Relaxed point defects in GaAlSe3 (Cc)

Each is one defect in a periodic cell, named by the atoms that it adds and removes. Nearby atoms may have rearranged, and its site needn't be the most stable one. Unless it was free, the lattice is the bulk crystal's, which may come from another functional.

F in place of one Se atom (Al10FGa10Se29, charge +1), loosely relaxed in r2SCAN+rVV10:
50
Lattice="-8.7589 0 6.3361 7.9195 5.8582 6.2804 -7.9195 5.8582 -6.2804" pbc="T T T"
Al -5.407 4.868 -3.094
Se -3.393 8.848 -2.377
Se -6.805 6.76 -2.33
Se -9.944 4.818 -2.194
Se -3.259 4.912 -2.229
Ga -6.636 2.917 0.046
Al -13.121 6.857 0.088
Al -6.469 6.863 0.104
Ga -3.349 8.785 0.09
Se -4.28 3.044 0.74
Se -7.622 8.909 0.706
Se -0.975 8.892 0.707
Se -14.45 4.962 0.831
Se -7.783 4.954 0.798
Se -1.085 4.955 0.779
Se -0.963 1.006 0.92
Se -4.311 6.841 0.943
Se -10.996 6.876 1.002
Ga 2.295 2.779 3.054
Al -0.781 4.737 3.145
Ga -0.992 8.804 3.145
Ga -11.052 2.986 3.192
Ga -4.369 2.978 3.178
Al -7.513 4.891 3.215
Ga -7.691 8.848 3.177
Al -4.176 10.737 3.216
F 0.887 4.252 3.456
Se -2.005 2.816 3.911
Se -8.689 2.866 3.868
Se -1.949 6.676 3.95
Se -8.835 6.804 3.934
Se 4.495 6.804 3.923
Se -5.344 8.719 3.892
Se 1.351 8.712 3.875
Se -5.478 0.93 3.964
Se -5.369 4.872 4.116
Ga -8.77 2.906 6.293
Al -8.559 6.886 6.347
Al 4.799 6.88 6.339
Ga -5.396 8.774 6.34
Ga -2.076 2.913 6.362
Al -1.84 6.841 6.381
Se -6.394 3.061 7.016
Se -3.038 8.862 7.024
Se -3.202 4.965 7.09
Se 3.467 4.983 7.081
Se -6.417 6.859 7.227
Se 0.311 6.854 7.241
Al -2.94 4.93 9.496
Se -0.802 4.869 10.395

F in place of one Se atom (Al10FGa10Se29, charge -1), loosely relaxed in r2SCAN+rVV10:
50
Lattice="-8.7589 0 6.3361 7.9195 5.8582 6.2804 -7.9195 5.8582 -6.2804" pbc="T T T"
Al -5.42 4.83 -3.057
Se -3.565 8.831 -2.452
Se -6.744 6.667 -2.332
Se -9.93 4.819 -2.244
Se -3.244 4.853 -2.232
Ga -6.651 2.834 0.028
Al -6.445 6.784 0.03
Ga -3.348 8.738 -0.045
Al -13.124 6.849 0.115
Se -4.284 2.986 0.726
Se -7.598 8.836 0.699
Se -0.985 8.84 0.704
Se -14.434 4.929 0.843
Se -7.759 4.896 0.804
Se -0.958 0.996 0.905
Se -0.961 4.95 0.943
Se -4.305 6.839 0.934
Se -10.957 6.828 0.955
Ga -11.023 2.943 3.191
Ga -4.259 2.993 3.184
Ga 1.769 3.208 3.187
Al -7.488 4.839 3.209
Ga -1.044 8.724 3.174
Ga -7.69 8.806 3.157
Al -4.156 10.733 3.171
Al -0.396 4.873 3.36
Se -8.678 2.851 3.914
Se -1.883 2.923 3.905
Se -2.124 6.678 3.92
Se -8.806 6.757 3.944
Se 4.519 6.772 3.91
Se 1.341 8.641 3.859
Se -5.345 8.739 3.883
Se -5.401 0.942 3.96
Se -5.326 4.888 4.047
F 0.759 5.703 4.265
Ga -2.051 2.879 6.326
Al -1.864 6.82 6.315
Al 4.814 6.84 6.323
Ga -5.385 8.778 6.335
Ga -8.693 2.914 6.353
Al -8.543 6.85 6.364
Se -6.372 2.969 7.026
Se 3.478 4.945 7.045
Se -3.034 8.841 7.021
Se -3.183 4.92 7.084
Se -6.376 6.841 7.189
Se 0.232 6.856 7.319
Al -3.002 4.811 9.508
Se -0.83 4.814 10.357

F in place of one Se atom (Al10FGa10Se29, charge -3), loosely relaxed in r2SCAN+rVV10:
50
Lattice="-8.7589 0 6.3361 7.9195 5.8582 6.2804 -7.9195 5.8582 -6.2804" pbc="T T T"
Al -5.511 4.874 -3.065
Se -3.192 8.764 -2.366
Se -6.764 6.74 -2.28
Se -10.004 4.817 -2.186
Se -3.355 4.857 -2.188
Ga -3.333 8.826 0.01
Ga -6.688 2.953 0.06
Al -6.499 6.858 0.071
Se -4.344 3.031 0.765
Se -0.839 4.69 0.751
Se -7.892 4.975 0.769
Se -7.73 8.834 0.786
Se -0.969 8.775 0.753
Se -14.481 5.096 0.897
Se -4.342 6.926 0.949
Se -1.098 0.927 0.999
Se -11.24 6.872 0.957
Ga 2.397 2.758 2.694
Al -0.729 4.771 3.148
Ga -11.059 3.007 3.191
Al -7.623 4.864 3.182
Ga -7.747 8.827 3.227
Ga -1.057 8.786 3.178
Al -4.247 10.836 3.239
Ga -4.471 2.982 3.261
Se -8.747 2.867 3.81
Se -5.401 5.083 3.763
Se -2.105 2.902 3.949
Se -2.089 6.696 3.92
Se 4.508 6.808 3.934
Se 1.291 8.679 3.898
Se -5.389 8.792 3.924
Se -5.526 0.971 4.023
Se 1.413 4.626 3.974
Se -8.874 6.785 3.995
F -5.147 3.217 6.035
Ga -8.167 2.346 6.297
Al -1.906 6.865 6.345
Ga -2.228 2.869 6.402
Al -8.57 6.734 6.421
Al 4.744 6.886 6.354
Ga -5.501 8.924 6.372
Al -5.594 1.714 6.67
Se -3.115 8.878 7.016
Se 3.421 4.978 7.102
Se 0.262 6.843 7.141
Se -3.175 5.009 7.189
Se -6.388 6.919 7.215
Al -2.912 4.901 9.599
Se -0.74 4.92 10.419

F in place of one Se atom (Al10FGa10Se29, charge -2, atomic moments summing to 0.7 μB), loosely relaxed in r2SCAN+rVV10:
50
Lattice="-8.7589 0 6.3361 7.9195 5.8582 6.2804 -7.9195 5.8582 -6.2804" pbc="T T T"
Al -5.476 4.916 -3.073
Se -3.493 8.787 -2.57
Se -6.781 6.771 -2.353
Se -9.991 4.852 -2.218
Se -3.321 4.877 -2.214
Ga -3.354 8.755 -0.161
Ga -6.672 2.901 0.026
Al -12.929 6.745 -0.029
Al -6.476 6.838 0
Ga 0.339 3.022 0.456
Se -4.322 2.978 0.726
Se -7.629 8.862 0.738
Se -0.998 8.907 0.692
Se -7.763 4.928 0.841
Se -14.403 4.984 0.814
Se -1.266 5.033 0.833
Se -0.981 1.001 0.937
Se -10.799 6.755 0.855
Se -4.336 6.906 0.903
Ga 1.879 3.174 2.632
Ga -1.056 8.826 3.141
Al -4.18 10.662 3.113
Ga -4.408 2.914 3.173
Al -0.962 5.012 3.216
Ga -7.764 8.8 3.181
Ga -10.979 2.975 3.294
Al -7.568 4.81 3.269
Se -5.476 0.82 3.878
Se -2.052 2.92 3.856
Se 4.514 6.791 3.919
Se -5.41 8.701 3.89
Se 1.3 8.709 3.85
Se -8.865 6.766 3.968
Se -2.287 6.871 3.987
Se -8.707 2.906 4.126
Se -5.396 4.816 4.104
Se 1.13 4.933 4.147
Ga -2.055 2.911 6.298
Al 4.835 6.844 6.332
Al -8.663 6.847 6.406
Al -1.933 6.865 6.384
Ga -5.451 8.742 6.354
F -5.763 2.359 6.56
Se 3.473 4.932 7
Se -3.231 4.926 7.079
Se -3.112 8.847 7.094
Se -6.472 6.81 7.213
Se 0.214 6.886 7.254
Al -3.008 4.827 9.51
Se -0.835 4.869 10.341

F in place of one Se atom (Al10FGa10Se29, atomic moments summing to 0.6 μB), loosely relaxed in r2SCAN+rVV10:
50
Lattice="-8.7589 0 6.3361 7.9195 5.8582 6.2804 -7.9195 5.8582 -6.2804" pbc="T T T"
Al -5.432 4.836 -3.065
Se -3.151 8.695 -2.395
Se -6.744 6.724 -2.332
Se -3.279 4.849 -2.204
Se -9.937 4.896 -2.203
Ga -6.646 2.879 0.046
Ga 0.04 2.918 0.037
Ga -3.279 8.764 0.029
Al -6.453 6.815 0.056
Al -13.151 6.883 0.114
Se -4.291 3.001 0.741
Se -7.608 8.862 0.696
Se -0.937 8.882 0.748
Se -7.767 4.92 0.824
Se -1.105 4.98 0.768
Se -0.968 1.007 0.931
Se -14.441 4.951 0.85
Se -10.98 6.85 0.939
Se -4.304 6.866 0.937
Ga -11.038 2.948 3.22
Ga -4.359 2.957 3.186
Al -7.501 4.87 3.237
Al -0.967 4.953 3.174
Ga -7.654 8.834 3.163
Ga -1.009 8.842 3.191
Al -4.167 10.741 3.199
Ga 2.309 3.048 3.289
F 0.639 4.856 3.684
Se -8.683 2.865 3.925
Se -1.989 2.891 3.887
Se 4.528 6.743 3.926
Se -8.804 6.8 3.94
Se 1.337 8.64 3.879
Se -5.315 8.721 3.897
Se -5.474 0.924 3.964
Se -2.199 6.834 3.973
Se -5.345 4.869 4.094
Ga -2.061 2.909 6.338
Al 4.804 6.847 6.34
Ga -5.397 8.782 6.348
Al -8.538 6.879 6.361
Al -1.881 6.858 6.388
Se -6.39 3.033 7.088
Se -3.175 4.943 7.129
Se 3.482 4.942 7.06
Se -3.042 8.881 7.056
Se -6.385 6.842 7.218
Se 0.284 6.811 7.207
Al -2.869 4.86 9.547
Se -0.699 4.891 10.366

F in place of one Se atom (Al10FGa10Se29, charge +1), loosely relaxed in HSE06:
50
Lattice="-8.7589 0 6.3361 7.9195 5.8582 6.2804 -7.9195 5.8582 -6.2804" pbc="T T T"
Al -5.4 4.864 -3.102
Se -3.398 8.859 -2.372
Se -6.79 6.754 -2.333
Se -9.945 4.811 -2.189
Se -3.265 4.899 -2.223
Ga -6.643 2.921 0.044
Al -13.109 6.859 0.086
Al -6.465 6.863 0.1
Ga -3.357 8.79 0.094
Se -4.288 3.031 0.737
Se -7.636 8.887 0.722
Se -0.981 8.882 0.704
Se -14.438 4.97 0.827
Se -7.776 4.96 0.801
Se -1.071 4.959 0.777
Se -0.974 1.015 0.92
Se -4.317 6.848 0.946
Se -10.994 6.879 1.008
Ga 2.3 2.774 3.051
Al -0.782 4.735 3.142
Ga -0.996 8.802 3.142
Ga -11.051 2.985 3.186
Ga -4.372 2.982 3.174
Al -7.508 4.885 3.214
Ga -7.694 8.849 3.187
Al -4.17 10.734 3.218
F 0.879 4.24 3.46
Se -2.011 2.822 3.908
Se -8.692 2.871 3.871
Se -8.82 6.798 3.931
Se 4.51 6.806 3.923
Se -5.349 8.728 3.892
Se 1.345 8.727 3.875
Se -5.46 0.932 3.965
Se -1.936 6.674 3.954
Se -5.376 4.864 4.122
Ga -8.773 2.907 6.292
Al -8.554 6.889 6.34
Al 4.797 6.876 6.337
Ga -5.399 8.778 6.336
Ga -2.084 2.913 6.356
Al -1.834 6.848 6.384
Se -6.4 3.046 7.014
Se -3.043 8.857 7.021
Se -3.195 4.971 7.082
Se 3.469 4.987 7.089
Se -6.423 6.871 7.229
Se 0.308 6.864 7.248
Al -2.94 4.931 9.486
Se -0.818 4.862 10.398

F in place of one Se atom (Al10FGa10Se29, atomic moments summing to 0.6 μB), loosely relaxed in HSE06:
50
Lattice="-8.7589 0 6.3361 7.9195 5.8582 6.2804 -7.9195 5.8582 -6.2804" pbc="T T T"
Al -5.424 4.84 -3.07
Se -3.146 8.702 -2.395
Se -6.74 6.716 -2.331
Se -3.282 4.839 -2.195
Se -9.939 4.891 -2.199
Ga -6.653 2.884 0.044
Ga 0.034 2.914 0.036
Ga -3.281 8.762 0.026
Al -6.443 6.815 0.053
Al -13.14 6.886 0.106
Se -4.3 2.994 0.742
Se -7.621 8.84 0.709
Se -0.942 8.874 0.748
Se -7.757 4.927 0.822
Se -14.427 4.961 0.848
Se -1.095 4.981 0.766
Se -0.979 1.012 0.937
Se -10.983 6.866 0.947
Se -4.307 6.871 0.948
Ga -11.042 2.945 3.219
Ga -4.368 2.952 3.186
Al -7.494 4.866 3.231
Al -0.972 4.953 3.172
Ga -7.662 8.833 3.171
Ga -1.015 8.841 3.19
Al -4.16 10.736 3.202
Ga 2.321 3.028 3.277
F 0.625 4.848 3.688
Se -8.688 2.875 3.926
Se -2.002 2.898 3.883
Se 4.544 6.738 3.926
Se -8.79 6.791 3.943
Se -5.322 8.729 3.894
Se 1.33 8.665 3.88
Se -5.466 0.916 3.961
Se -2.201 6.833 3.97
Se -5.35 4.861 4.099
Ga -2.069 2.918 6.334
Al 4.804 6.852 6.338
Ga -5.4 8.789 6.341
Al -8.536 6.881 6.36
Al -1.876 6.858 6.383
Se -6.392 3.022 7.076
Se 3.502 4.943 7.065
Se -3.17 4.952 7.13
Se -3.048 8.864 7.057
Se 0.276 6.826 7.217
Se -6.388 6.856 7.212
Al -2.858 4.858 9.543
Se -0.7 4.889 10.374

F in place of one Se atom (Al10FGa10Se29, charge -1), loosely relaxed in HSE06:
50
Lattice="-8.7589 0 6.3361 7.9195 5.8582 6.2804 -7.9195 5.8582 -6.2804" pbc="T T T"
Al -5.418 4.825 -3.06
Se -3.577 8.842 -2.452
Se -6.741 6.657 -2.33
Se -9.93 4.819 -2.235
Se -3.252 4.842 -2.23
Ga -6.651 2.843 0.03
Al -6.439 6.783 0.031
Ga -3.35 8.745 -0.05
Al -13.114 6.85 0.102
Se -4.288 2.987 0.733
Se -7.615 8.81 0.716
Se -0.993 8.827 0.715
Se -14.419 4.939 0.843
Se -7.752 4.901 0.808
Se -0.971 1.008 0.905
Se -0.941 4.949 0.938
Se -4.309 6.854 0.938
Se -10.964 6.84 0.964
Ga -11.026 2.941 3.186
Ga -4.261 2.99 3.187
Ga 1.755 3.188 3.168
Al -7.481 4.836 3.207
Ga -1.054 8.721 3.183
Ga -7.693 8.805 3.167
Al -4.147 10.726 3.179
Al -0.385 4.864 3.351
Se -8.686 2.861 3.91
Se -1.889 2.932 3.908
Se -8.794 6.75 3.941
Se -2.115 6.668 3.917
Se 4.535 6.768 3.909
Se -5.347 8.739 3.879
Se 1.332 8.654 3.867
Se -5.388 0.935 3.952
Se -5.329 4.881 4.051
F 0.762 5.691 4.252
Ga -8.69 2.91 6.346
Ga -2.061 2.884 6.323
Al -1.865 6.827 6.308
Al 4.809 6.85 6.32
Ga -5.387 8.785 6.327
Al -8.541 6.854 6.357
Se -6.37 2.958 7.019
Se -3.041 8.836 7.021
Se -3.173 4.928 7.09
Se 3.499 4.95 7.059
Se -6.381 6.855 7.185
Se 0.219 6.877 7.319
Al -2.998 4.804 9.51
Se -0.835 4.81 10.365
